Relaxed surfaces of NaCu3O2 (Ibam)

Miller indices refer to the conventional cell with roughly a = 5.9 Å, b = 9.2 Å, c = 5.6 Å. A slab's termination, or an adsorbate's site, needn't be the most stable one. Unless it was free, the lattice is the bulk crystal's, which may come from another functional.

A (010) slab (18 Cu, 6 Na and 12 O atoms), relaxed in r2SCAN:
36
Lattice="5.4828 0 0 0 5.8387 0 0 0 29.0981" pbc="T T F"
Cu 1.371 3.081 8.475
Cu 4.112 3.081 8.475
O 0 1.881 8.713
O 2.741 4.281 8.714
Na 1.371 0.161 9.425
Na 4.112 0.161 9.425
Cu 0 3.029 10.51
Cu 2.741 3.134 10.51
O 2.741 1.248 11.002
O 0 4.913 11.004
Cu 1.345 1.496 12.177
Cu 4.137 1.496 12.177
Cu 1.396 4.666 12.18
Cu 4.087 4.666 12.18
O 0 1.669 13.443
O 2.741 4.488 13.445
Cu 0 0.159 14.547
Na 1.371 3.079 14.549
Na 4.112 3.079 14.549
Cu 2.741 0.159 14.551
O 2.741 1.669 15.655
O 0 4.488 15.653
Cu 1.396 1.496 16.921
Cu 4.087 1.496 16.921
Cu 1.346 4.666 16.918
Cu 4.137 4.666 16.918
O 0 1.248 18.096
O 2.741 4.913 18.094
Cu 2.741 3.029 18.589
Cu 0 3.134 18.588
Na 1.371 0.161 19.673
Na 4.112 0.161 19.673
O 2.741 1.881 20.385
O 0 4.281 20.385
Cu 1.371 3.081 20.623
Cu 4.112 3.081 20.623

A (010) slab (18 Cu, 6 Na and 12 O atoms), relaxed in r2SCAN with the first 12 atoms held:
36
Lattice="5.4828 0 0 0 5.8387 0 0 0 27.9617" pbc="T T F"
Na 1.371 0 12.169
Na 4.112 0 12.169
Cu 0 2.919 12.169
Cu 2.741 2.919 12.169
O 2.741 1.423 13.306
O 0 4.416 13.306
Cu 1.371 1.46 14.549
Cu 4.112 1.46 14.549
Cu 1.371 4.379 14.549
Cu 4.112 4.379 14.549
O 0 1.497 15.792
O 2.741 4.342 15.792
Na 1.371 2.919 7.22
Na 4.112 2.919 7.22
Cu 0 0.05 8.153
Cu 2.741 5.788 8.153
O 2.741 1.853 8.609
O 0 3.986 8.609
Cu 1.333 1.58 9.778
Cu 4.149 1.58 9.778
Cu 1.408 4.259 9.778
Cu 4.075 4.259 9.778
O 0 1.407 11.057
O 2.741 4.431 11.057
Cu 2.741 0.044 16.907
Cu 0 5.795 16.907
Na 1.371 2.919 16.954
Na 4.112 2.919 16.954
O 2.741 1.581 18.03
O 0 4.258 18.03
Cu 1.35 1.187 19.207
Cu 4.133 1.187 19.207
Cu 1.391 4.651 19.207
Cu 4.091 4.651 19.207
O 0 0.605 20.182
O 2.741 5.234 20.182
